Relaxed crystal structures

Ag2Al2TeSe3 (C2), relaxed in HSE06:
{"group": "C2", "cell": {"a": 12.671, "b": 6.062, "c": 6.17, "beta": 117.64}, "sites": [["Ag", "4c", 0.1307, 0, 0.8711], ["Al", "4c", 0.1296, 0.5231, 0.3899], ["Te", "2a", 0, 0.2914, 0], ["Se", "2b", 0, 0.7315, 0.5], ["Se", "4c", 0.2498, 0.2681, 0.7091]]}

AgAlBr4 (P-42c), relaxed in HSE06:
{"group": "P-42c", "cell": {"a": 6.369, "c": 10.868}, "sites": [["Ag", "2e", 0, 0, 0], ["Al", "2b", 0.5, 0, 0.25], ["Br", "8n", 0.2197, 0.2939, 0.6306]]}

AgAlBr4 (P-42c), relaxed in r2SCAN:
{"group": "P-42c", "cell": {"a": 6.118, "c": 10.95}, "sites": [["Ag", "2e", 0, 0, 0], ["Al", "2b", 0.5, 0, 0.25], ["Br", "8n", 0.2342, 0.2892, 0.6324]]}
